Relaxed crystal structures

YCuZnSb2 (P3m1), relaxed in r2SCAN:
{"group": "P3m1", "cell": {"a": 4.381, "c": 7.128}, "sites": [["Y", "1a", 0, 0, 0], ["Sb", "1b", "1/3", "2/3", 0.2692], ["Cu", "1b", "1/3", "2/3", 0.6701], ["Sb", "1c", "2/3", "1/3", 0.7577], ["Zn", "1c", "2/3", "1/3", 0.3866]]}

Sr3Cu2Zn2Sb4 (P-3m1), relaxed in r2SCAN:
{"group": "P-3m1", "cell": {"a": 4.513, "c": 16.587}, "sites": [["Sr", "1a", 0, 0, 0], ["Sr", "2c", 0, 0, 0.268], ["Sb", "2d", "1/3", "2/3", 0.1338], ["Cu", "2d", "1/3", "2/3", 0.8647], ["Sb", "2d", "1/3", "2/3", 0.606], ["Zn", "2d", "1/3", "2/3", 0.4375]]}

Ba3CuZnSb3 (P-6), relaxed in r2SCAN:
{"group": "P-6", "cell": {"a": 8.129, "c": 4.728}, "sites": [["Ba", "3k", 0.6794, -0.0074, 0.5], ["Cu", "1c", "1/3", "2/3", 0], ["Zn", "1e", "2/3", "1/3", 0], ["Sb", "3j", 0.3507, 0.9986, 0]]}

Ba3CuZnSb3 (R3), relaxed in r2SCAN:
{"group": "R3", "cell": {"a": 8.116, "c": 14.281}, "sites": [["Ba", "9b", 0.6774, 0.0065, 0.1667], ["Cu", "3a", 0, 0, 0.3352], ["Zn", "3a", 0, 0, 0.6654], ["Sb", "9b", 0.345, 0.998, 0.0007]]}

Sr3CuZnSb3 (R3), relaxed in PBE:
{"group": "R3", "cell": {"a": 7.91, "c": 13.573}, "sites": [["Sr", "9b", 0.6729, 0.0027, 0.1667], ["Cu", "3a", 0, 0, 0.3352], ["Zn", "3a", 0, 0, 0.6654], ["Sb", "9b", 0.3335, 0.9976, 0.0004]]}

LaCuZnSb2 (P3m1), relaxed in r2SCAN:
{"group": "P3m1", "cell": {"a": 4.473, "c": 7.356}, "sites": [["La", "1a", 0, 0, 0], ["Sb", "1b", "1/3", "2/3", 0.2794], ["Cu", "1b", "1/3", "2/3", 0.6818], ["Sb", "1c", "2/3", "1/3", 0.7404], ["Zn", "1c", "2/3", "1/3", 0.378]]}

CuZnAl3Sb4 (P-42m), relaxed in r2SCAN:
{"group": "P-42m", "cell": {"a": 6.202, "c": 6.156}, "sites": [["Zn", "1a", 0, 0, 0], ["Cu", "1c", 0, 0, 0.5], ["Al", "1d", 0.5, 0.5, 0], ["Al", "2f", 0.5, 0, 0.5], ["Sb", "4n", 0.2496, 0.2496, 0.2454]]}

Ba3CuZnSb3 (Amm2), relaxed in r2SCAN:
{"group": "Amm2", "cell": {"a": 4.792, "b": 4.604, "c": 24.532}, "sites": [["Zn", "2a", 0, 0, 0], ["Cu", "2a", 0, 0, 0.6684], ["Sb", "2a", 0, 0, 0.8944], ["Sb", "2a", 0, 0, 0.559], ["Sb", "2a", 0, 0, 0.2209], ["Ba", "2b", 0.5, 0, 0.1165], ["Ba", "2b", 0.5, 0, 0.7816], ["Ba", "2b", 0.5, 0, 0.4413]]}
